Relaxed structures: Amm2 BaTiO3(100) on P63/mmc InSe(0001)

5 cells of BaTiO3(100) on 6 of InSe(0001), with [011] along [11-20]; the film is strained by +4.2% and +0.3% in the plane and −1.2% along its normal. The learned potential PET-MAD placed the film on the substrate, for up to three pairs of terminations. DFT then relaxed up to 6 Å on each side of the interface, with the rest of the substrate held and the rest of the film rigid, and the same atoms of each slab alone.

The interface (25 Ba, 36 In, 75 O, 36 Se and 25 Ti atoms), relaxed in r2SCAN+rVV10:
197
Lattice="4.0256 0 0 0 20.9178 0 0 0 57.6" pbc="T T F"
Se 0.006 2.33 7.228
Se 2.019 5.816 7.228
Se 0.006 9.303 7.228
Se 2.019 12.789 7.228
Se 0.006 16.275 7.228
Se 2.019 19.762 7.228
In 2.019 1.17 8.497
In 0.006 4.656 8.497
In 2.019 8.142 8.497
In 0.006 11.629 8.497
In 2.019 15.115 8.497
In 0.006 18.601 8.497
In 2.013 1.162 11.295
In 0 4.648 11.295
In 2.013 8.135 11.295
In 0 11.621 11.295
In 2.013 15.107 11.295
In 0 18.594 11.295
Se 0 2.324 12.563
Se 2.013 5.811 12.563
Se 0 9.297 12.563
Se 2.013 12.783 12.563
Se 0 16.269 12.563
Se 2.013 19.756 12.563
Se 2.013 1.162 15.692
Se 0 4.648 15.692
Se 2.013 8.135 15.692
Se 0 11.621 15.692
Se 2.013 15.107 15.692
Se 0 18.594 15.692
In 0 2.324 16.959
In 2.013 5.811 16.959
In 0 9.297 16.959
In 2.013 12.783 16.959
In 0 16.269 16.959
In 2.013 19.756 16.959
In 0 2.324 19.751
In 2.013 5.811 19.751
In 0 9.297 19.751
In 2.013 12.783 19.751
In 0 16.269 19.751
In 2.013 19.756 19.751
Se 2.013 1.162 21.018
Se 0 4.648 21.018
Se 2.013 8.135 21.018
Se 0 11.621 21.018
Se 2.013 15.107 21.018
Se 0 18.594 21.018
Se 0 2.324 24.147
Se 2.013 5.811 24.147
Se 0 9.297 24.147
Se 2.013 12.783 24.147
Se 0 16.269 24.147
Se 2.013 19.756 24.147
In 2.013 1.164 25.405
In 4.025 4.656 25.407
In 2.014 8.138 25.418
In 4.025 11.617 25.408
In 2.013 15.099 25.404
In 0 18.596 25.401
In 2.01 1.153 28.188
In 4.025 4.705 28.193
In 2.011 8.138 28.208
In 0.003 11.61 28.196
In 2.008 15.051 28.187
In 0.009 18.611 28.19
Se 4.023 2.341 29.41
Se 4.022 16.262 29.406
Se 2.01 5.825 29.516
Se 0.001 9.292 29.491
Se 2.013 12.756 29.511
Se 2.022 19.762 29.49
O 2.229 9.519 32.74
O 2.234 1.151 32.755
Ba 0.167 3.082 32.827
O 2.246 5.33 32.759
Ba 0.168 7.261 32.79
Ba 0.164 11.438 32.783
O 2.241 13.711 32.76
Ba 0.17 15.633 32.832
O 2.236 17.885 32.753
Ba 0.162 19.81 32.789
Ti 2.151 0.937 34.613
O 0.226 1.088 34.649
O 2.206 3.277 34.644
Ti 2.149 5.133 34.624
O 2.207 7.458 34.622
Ti 2.153 9.315 34.605
O 0.224 9.461 34.634
O 2.207 11.628 34.622
Ti 2.15 13.484 34.618
O 2.206 15.829 34.645
Ti 2.15 17.687 34.616
O 0.227 17.834 34.647
O 2.205 20.001 34.629
O 0.233 5.286 34.65
O 0.23 13.629 34.652
O 2.235 1.139 36.635
Ba 0.17 3.099 36.643
O 2.239 5.331 36.636
Ba 0.171 7.293 36.638
O 2.233 9.506 36.63
Ba 0.17 11.467 36.638
O 2.237 13.686 36.633
Ba 0.17 15.655 36.642
O 2.235 17.88 36.637
Ba 0.17 19.839 36.641
Ti 2.138 0.931 38.573
O 0.239 1.11 38.576
O 2.212 3.308 38.576
Ti 2.138 5.115 38.573
O 0.24 5.293 38.576
O 2.212 7.492 38.576
Ti 2.138 9.299 38.573
O 0.24 9.477 38.576
O 2.212 11.675 38.576
Ti 2.138 13.482 38.573
O 0.24 13.66 38.576
O 2.212 15.859 38.576
Ti 2.138 17.666 38.573
O 0.24 17.844 38.576
O 2.212 20.042 38.576
O 2.237 1.141 40.54
Ba 0.168 3.101 40.538
O 2.237 5.324 40.54
Ba 0.168 7.284 40.538
O 2.237 9.508 40.54
Ba 0.168 11.468 40.538
O 2.237 13.692 40.54
Ba 0.169 15.651 40.538
O 2.237 17.875 40.54
Ba 0.169 19.835 40.538
Ti 2.138 0.931 42.498
O 0.239 1.11 42.5
O 2.212 3.308 42.501
Ti 2.138 5.115 42.498
O 0.24 5.293 42.5
O 2.212 7.492 42.501
Ti 2.138 9.299 42.498
O 0.24 9.477 42.5
O 2.212 11.675 42.501
Ti 2.138 13.482 42.498
O 0.24 13.66 42.5
O 2.212 15.859 42.501
Ti 2.138 17.666 42.498
O 0.24 17.844 42.5
O 2.212 20.042 42.501
O 2.237 1.141 44.464
Ba 0.168 3.101 44.462
O 2.237 5.324 44.464
Ba 0.168 7.284 44.462
O 2.237 9.508 44.464
Ba 0.168 11.468 44.462
O 2.237 13.692 44.464
Ba 0.169 15.651 44.462
O 2.237 17.875 44.464
Ba 0.169 19.835 44.462
Ti 2.114 0.93 46.398
O 0.261 1.116 46.418
O 2.213 3.309 46.414
Ti 2.114 5.114 46.398
O 0.261 5.3 46.418
O 2.213 7.492 46.414
Ti 2.114 9.298 46.398
O 0.261 9.484 46.418
O 2.213 11.676 46.414
Ti 2.114 13.481 46.398
O 0.261 13.667 46.418
O 2.213 15.86 46.414
Ti 2.114 17.665 46.398
O 0.261 17.851 46.418
O 2.213 20.043 46.414
O 2.244 1.142 48.376
O 2.244 5.326 48.376
O 2.244 9.509 48.376
O 2.244 13.693 48.376
O 2.244 17.877 48.376
Ba 0.17 3.117 48.476
Ba 0.17 7.3 48.476
Ba 0.17 11.484 48.476
Ba 0.17 15.668 48.476
Ba 0.17 19.851 48.476
Ti 2.123 0.946 50.231
Ti 2.123 5.13 50.231
Ti 2.123 9.313 50.231
Ti 2.123 13.497 50.231
Ti 2.123 17.68 50.231
O 2.241 3.366 50.321
O 2.241 7.55 50.321
O 2.241 11.734 50.321
O 2.241 15.917 50.321
O 2.241 20.101 50.321
O 0.304 1.158 50.37
O 0.304 5.342 50.37
O 0.304 9.525 50.37
O 0.304 13.709 50.37
O 0.304 17.892 50.37

The strained slab of Amm2 BaTiO3(100) alone (25 Ba, 75 O and 25 Ti atoms), relaxed in r2SCAN+rVV10:
125
Lattice="4.0256 0 0 0 20.9178 0 0 0 30.72" pbc="T T F"
O 2.235 1.159 6.545
O 2.238 5.342 6.546
O 2.237 9.526 6.546
O 2.236 13.709 6.545
O 2.237 17.893 6.545
Ba 0.165 3.079 6.614
Ba 0.166 7.263 6.614
Ba 0.168 11.447 6.615
Ba 0.167 15.63 6.614
Ba 0.167 19.814 6.614
Ti 2.152 0.949 8.414
O 0.226 1.097 8.44
O 2.206 3.275 8.427
Ti 2.149 5.132 8.415
O 0.229 5.281 8.441
O 2.206 7.459 8.427
Ti 2.151 9.316 8.415
O 0.228 9.464 8.44
O 2.206 11.643 8.427
Ti 2.153 13.499 8.415
O 0.226 13.648 8.44
O 2.206 15.826 8.427
Ti 2.151 17.683 8.415
O 0.227 17.831 8.44
O 2.206 20.01 8.427
O 2.235 1.145 10.423
Ba 0.17 3.107 10.446
O 2.236 5.328 10.423
Ba 0.17 7.291 10.446
O 2.236 9.512 10.423
Ba 0.171 11.475 10.446
O 2.235 13.696 10.423
Ba 0.17 15.658 10.446
O 2.235 17.879 10.423
Ba 0.171 19.842 10.446
Ti 2.138 0.935 12.372
O 0.24 1.114 12.375
O 2.212 3.312 12.375
Ti 2.138 5.119 12.372
O 0.24 5.297 12.375
O 2.212 7.496 12.375
Ti 2.138 9.303 12.372
O 0.24 9.481 12.375
O 2.212 11.679 12.375
Ti 2.138 13.486 12.372
O 0.24 13.664 12.375
O 2.212 15.863 12.375
Ti 2.138 17.67 12.372
O 0.24 17.848 12.375
O 2.212 20.046 12.375
O 2.237 1.145 14.339
Ba 0.169 3.105 14.336
O 2.237 5.329 14.339
Ba 0.169 7.288 14.336
O 2.237 9.512 14.339
Ba 0.169 11.472 14.336
O 2.237 13.696 14.339
Ba 0.169 15.656 14.336
O 2.237 17.879 14.339
Ba 0.169 19.839 14.336
Ti 2.138 0.935 16.296
O 0.24 1.114 16.299
O 2.212 3.312 16.3
Ti 2.138 5.119 16.296
O 0.24 5.297 16.299
O 2.212 7.496 16.3
Ti 2.138 9.303 16.296
O 0.24 9.481 16.299
O 2.212 11.679 16.3
Ti 2.138 13.486 16.296
O 0.24 13.664 16.299
O 2.212 15.863 16.3
Ti 2.138 17.67 16.296
O 0.24 17.848 16.299
O 2.212 20.046 16.3
O 2.237 1.145 18.263
Ba 0.169 3.105 18.261
O 2.237 5.329 18.263
Ba 0.169 7.288 18.261
O 2.237 9.512 18.263
Ba 0.169 11.472 18.261
O 2.237 13.696 18.263
Ba 0.169 15.656 18.261
O 2.237 17.879 18.263
Ba 0.169 19.839 18.261
Ti 2.114 0.935 20.197
O 0.261 1.121 20.217
O 2.213 3.313 20.212
Ti 2.114 5.118 20.197
O 0.261 5.304 20.217
O 2.213 7.497 20.212
Ti 2.114 9.302 20.197
O 0.261 9.488 20.217
O 2.213 11.68 20.212
Ti 2.114 13.485 20.197
O 0.261 13.671 20.217
O 2.213 15.864 20.212
Ti 2.114 17.669 20.197
O 0.261 17.855 20.217
O 2.213 20.047 20.212
O 2.244 1.146 22.175
O 2.244 5.33 22.175
O 2.244 9.513 22.175
O 2.244 13.697 22.175
O 2.244 17.881 22.175
Ba 0.17 3.121 22.275
Ba 0.17 7.304 22.275
Ba 0.17 11.488 22.275
Ba 0.17 15.672 22.275
Ba 0.17 19.855 22.275
Ti 2.123 0.95 24.03
Ti 2.123 5.134 24.03
Ti 2.123 9.317 24.03
Ti 2.123 13.501 24.03
Ti 2.123 17.684 24.03
O 2.241 3.371 24.12
O 2.241 7.554 24.12
O 2.241 11.738 24.12
O 2.241 15.921 24.12
O 2.241 20.105 24.12
O 0.304 1.162 24.169
O 0.304 5.346 24.169
O 0.304 9.53 24.169
O 0.304 13.713 24.169
O 0.304 17.897 24.169

The interface (25 Ba, 36 In, 75 O, 36 Se and 25 Ti atoms), relaxed in r2SCAN+rVV10:
197
Lattice="4.0256 0 0 0 20.9178 0 0 0 56" pbc="T T F"
Se 0.006 2.33 6.621
Se 2.019 5.816 6.621
Se 0.006 9.303 6.621
Se 2.019 12.789 6.621
Se 0.006 16.275 6.621
Se 2.019 19.762 6.621
In 2.019 1.17 7.891
In 0.006 4.656 7.891
In 2.019 8.142 7.891
In 0.006 11.629 7.891
In 2.019 15.115 7.891
In 0.006 18.601 7.891
In 2.013 1.162 10.689
In 0 4.648 10.689
In 2.013 8.135 10.689
In 0 11.621 10.689
In 2.013 15.107 10.689
In 0 18.594 10.689
Se 0 2.324 11.956
Se 2.013 5.811 11.956
Se 0 9.297 11.956
Se 2.013 12.783 11.956
Se 0 16.269 11.956
Se 2.013 19.756 11.956
Se 2.013 1.162 15.085
Se 0 4.648 15.085
Se 2.013 8.135 15.085
Se 0 11.621 15.085
Se 2.013 15.107 15.085
Se 0 18.594 15.085
In 0 2.324 16.353
In 2.013 5.811 16.353
In 0 9.297 16.353
In 2.013 12.783 16.353
In 0 16.269 16.353
In 2.013 19.756 16.353
In 0 2.324 19.144
In 2.013 5.811 19.144
In 0 9.297 19.144
In 2.013 12.783 19.144
In 0 16.269 19.144
In 2.013 19.756 19.144
Se 2.013 1.162 20.411
Se 0 4.648 20.411
Se 2.013 8.135 20.411
Se 0 11.621 20.411
Se 2.013 15.107 20.411
Se 0 18.594 20.411
Se 0 2.324 23.54
Se 2.013 5.811 23.54
Se 0 9.297 23.54
Se 2.013 12.783 23.54
Se 0 16.269 23.54
Se 2.013 19.756 23.54
In 2.014 1.158 24.799
In 0 4.66 24.81
In 2.012 8.145 24.798
In 0 11.618 24.807
In 2.014 15.096 24.798
In 4.025 18.597 24.816
In 2.015 1.179 27.587
In 0.006 4.694 27.605
In 2.007 8.22 27.569
In 4.025 11.579 27.585
In 2.017 15.068 27.585
In 0.007 18.57 27.62
Se 0.005 2.348 28.837
Se 2.017 5.891 28.831
Se 2.013 12.727 28.85
Se 4.019 9.294 28.888
Se 0.006 16.247 28.852
Se 2.017 19.763 28.873
O 4.016 7.058 31.682
O 1.92 9.482 31.73
O 3.998 11.438 31.74
O 4.006 19.661 31.72
O 1.909 1.036 31.782
Ti 1.804 6.802 31.848
O 1.912 17.666 31.771
Ti 1.789 19.44 31.826
O 3.982 2.994 31.883
O 1.91 5.039 31.882
Ti 1.802 11.239 31.863
O 1.914 13.61 31.865
O 3.983 15.544 31.872
Ti 1.782 2.801 31.951
Ti 1.785 15.381 31.957
Ba 3.878 9.131 33.536
Ba 3.866 0.721 33.605
Ba 3.868 4.921 33.747
O 1.929 7.132 33.674
O 1.92 11.351 33.738
Ba 3.869 13.333 33.676
Ba 3.864 17.518 33.697
O 1.921 19.67 33.7
O 1.923 2.934 33.803
O 1.92 15.565 33.794
O 1.884 0.9 35.714
Ti 1.791 2.705 35.736
O 3.952 2.904 35.729
O 1.885 5.165 35.705
Ti 1.789 6.978 35.715
O 3.961 7.144 35.673
O 1.892 9.288 35.678
Ti 1.788 11.103 35.702
O 3.96 11.28 35.697
O 1.883 13.495 35.712
Ti 1.79 15.303 35.742
O 3.95 15.487 35.724
O 1.885 17.695 35.718
Ti 1.791 19.504 35.717
O 3.954 19.675 35.69
Ba 3.867 0.737 37.657
O 1.91 2.961 37.659
Ba 3.867 4.921 37.657
O 1.91 7.145 37.659
Ba 3.867 9.104 37.657
O 1.91 11.328 37.659
Ba 3.867 13.288 37.657
O 1.91 15.512 37.659
Ba 3.867 17.472 37.657
O 1.91 19.695 37.659
O 1.885 0.945 39.62
Ti 1.812 2.752 39.617
O 3.938 2.93 39.62
O 1.885 5.128 39.62
Ti 1.812 6.935 39.617
O 3.938 7.113 39.62
O 1.885 9.312 39.62
Ti 1.812 11.119 39.617
O 3.938 11.297 39.62
O 1.885 13.495 39.62
Ti 1.812 15.302 39.617
O 3.938 15.48 39.62
O 1.885 17.679 39.62
Ti 1.812 19.486 39.617
O 3.938 19.664 39.62
Ba 3.867 0.737 41.582
O 1.91 2.961 41.584
Ba 3.867 4.921 41.582
O 1.91 7.145 41.584
Ba 3.867 9.104 41.582
O 1.91 11.328 41.584
Ba 3.867 13.288 41.582
O 1.91 15.512 41.584
Ba 3.867 17.472 41.582
O 1.91 19.695 41.584
O 1.885 0.945 43.545
Ti 1.812 2.752 43.542
O 3.938 2.93 43.544
O 1.885 5.128 43.545
Ti 1.812 6.935 43.542
O 3.938 7.113 43.544
O 1.885 9.312 43.545
Ti 1.812 11.119 43.542
O 3.938 11.297 43.544
O 1.885 13.495 43.545
Ti 1.812 15.302 43.542
O 3.938 15.48 43.544
O 1.885 17.679 43.545
Ti 1.812 19.486 43.542
O 3.938 19.664 43.544
Ba 3.868 0.736 45.48
O 1.909 2.966 45.49
Ba 3.868 4.92 45.48
O 1.909 7.149 45.49
Ba 3.868 9.103 45.48
O 1.909 11.333 45.49
Ba 3.868 13.287 45.48
O 1.909 15.517 45.49
Ba 3.868 17.47 45.48
O 1.909 19.7 45.49
O 1.879 0.909 47.493
Ti 1.826 2.766 47.498
O 3.926 2.916 47.476
O 1.879 5.093 47.493
Ti 1.826 6.95 47.498
O 3.926 7.099 47.476
O 1.879 9.277 47.493
Ti 1.826 11.133 47.498
O 3.926 11.283 47.476
O 1.879 13.46 47.493
Ti 1.826 15.317 47.498
O 3.926 15.466 47.476
O 1.879 17.644 47.493
Ti 1.826 19.5 47.498
O 3.926 19.65 47.476
Ba 3.867 0.709 49.302
Ba 3.867 4.892 49.302
Ba 3.867 9.076 49.302
Ba 3.867 13.259 49.302
Ba 3.867 17.443 49.302
O 1.91 2.985 49.366
O 1.91 7.169 49.366
O 1.91 11.352 49.366
O 1.91 15.536 49.366
O 1.91 19.719 49.366

The strained slab of Amm2 BaTiO3(100) alone (25 Ba, 75 O and 25 Ti atoms), relaxed in r2SCAN+rVV10:
125
Lattice="4.0256 0 0 0 20.9178 0 0 0 30.72" pbc="T T F"
O 1.921 1.013 6.612
O 4.006 2.99 6.568
O 1.921 5.192 6.612
O 4.006 7.171 6.566
O 1.92 9.381 6.611
O 4.006 11.358 6.567
O 1.92 13.564 6.612
O 4.006 15.541 6.567
O 1.921 17.747 6.612
O 4.006 19.724 6.567
Ti 1.801 2.779 6.698
Ti 1.801 6.958 6.697
Ti 1.801 11.146 6.697
Ti 1.801 15.329 6.698
Ti 1.801 19.512 6.698
Ba 3.875 0.767 8.449
Ba 3.875 9.134 8.448
Ba 3.875 13.318 8.449
O 1.923 2.971 8.548
Ba 3.875 4.949 8.452
O 1.924 7.153 8.546
O 1.923 11.338 8.547
O 1.923 15.522 8.547
Ba 3.875 17.502 8.45
O 1.923 19.705 8.546
O 1.889 0.949 10.511
Ti 1.792 2.758 10.526
O 3.958 2.939 10.508
O 1.889 5.134 10.511
Ti 1.792 6.943 10.526
O 3.958 7.124 10.506
O 1.889 9.316 10.51
Ti 1.792 11.126 10.526
O 3.958 11.306 10.507
O 1.889 13.5 10.51
Ti 1.792 15.31 10.526
O 3.958 15.49 10.507
O 1.889 17.684 10.511
Ti 1.792 19.494 10.526
O 3.958 19.674 10.507
Ba 3.87 0.746 12.461
O 1.913 2.97 12.463
Ba 3.87 4.929 12.461
O 1.913 7.153 12.463
Ba 3.87 9.113 12.461
O 1.913 11.337 12.463
Ba 3.87 13.296 12.461
O 1.913 15.52 12.463
Ba 3.87 17.48 12.461
O 1.913 19.704 12.463
O 1.888 0.953 14.424
Ti 1.814 2.76 14.421
O 3.941 2.938 14.424
O 1.888 5.137 14.424
Ti 1.814 6.944 14.421
O 3.941 7.122 14.424
O 1.888 9.32 14.424
Ti 1.814 11.127 14.421
O 3.941 11.305 14.424
O 1.888 13.504 14.424
Ti 1.814 15.311 14.421
O 3.941 15.489 14.424
O 1.888 17.687 14.424
Ti 1.814 19.494 14.421
O 3.941 19.672 14.424
Ba 3.87 0.746 16.385
O 1.913 2.97 16.387
Ba 3.87 4.929 16.385
O 1.913 7.153 16.387
Ba 3.87 9.113 16.385
O 1.913 11.337 16.387
Ba 3.87 13.296 16.385
O 1.913 15.52 16.387
Ba 3.87 17.48 16.385
O 1.913 19.704 16.387
O 1.888 0.953 18.349
Ti 1.814 2.76 18.345
O 3.941 2.938 18.348
O 1.888 5.137 18.349
Ti 1.814 6.944 18.345
O 3.941 7.122 18.348
O 1.888 9.32 18.349
Ti 1.814 11.127 18.345
O 3.941 11.305 18.348
O 1.888 13.504 18.349
Ti 1.814 15.311 18.345
O 3.941 15.489 18.348
O 1.888 17.687 18.349
Ti 1.814 19.494 18.345
O 3.941 19.672 18.348
Ba 3.871 0.745 20.284
O 1.912 2.974 20.293
Ba 3.871 4.928 20.284
O 1.912 7.158 20.293
Ba 3.871 9.112 20.284
O 1.912 11.341 20.293
Ba 3.871 13.295 20.284
O 1.912 15.525 20.293
Ba 3.871 17.479 20.284
O 1.912 19.709 20.293
O 1.882 0.918 22.296
Ti 1.829 2.775 22.302
O 3.929 2.924 22.279
O 1.882 5.101 22.296
Ti 1.829 6.958 22.302
O 3.929 7.108 22.279
O 1.882 9.285 22.296
Ti 1.829 11.142 22.302
O 3.929 11.291 22.279
O 1.882 13.469 22.296
Ti 1.829 15.325 22.302
O 3.929 15.475 22.279
O 1.882 17.652 22.296
Ti 1.829 19.509 22.302
O 3.929 19.659 22.279
Ba 3.87 0.717 24.106
Ba 3.87 4.901 24.106
Ba 3.87 9.084 24.106
Ba 3.87 13.268 24.106
Ba 3.87 17.451 24.106
O 1.913 2.994 24.169
O 1.913 7.177 24.169
O 1.913 11.361 24.169
O 1.913 15.544 24.169
O 1.913 19.728 24.169
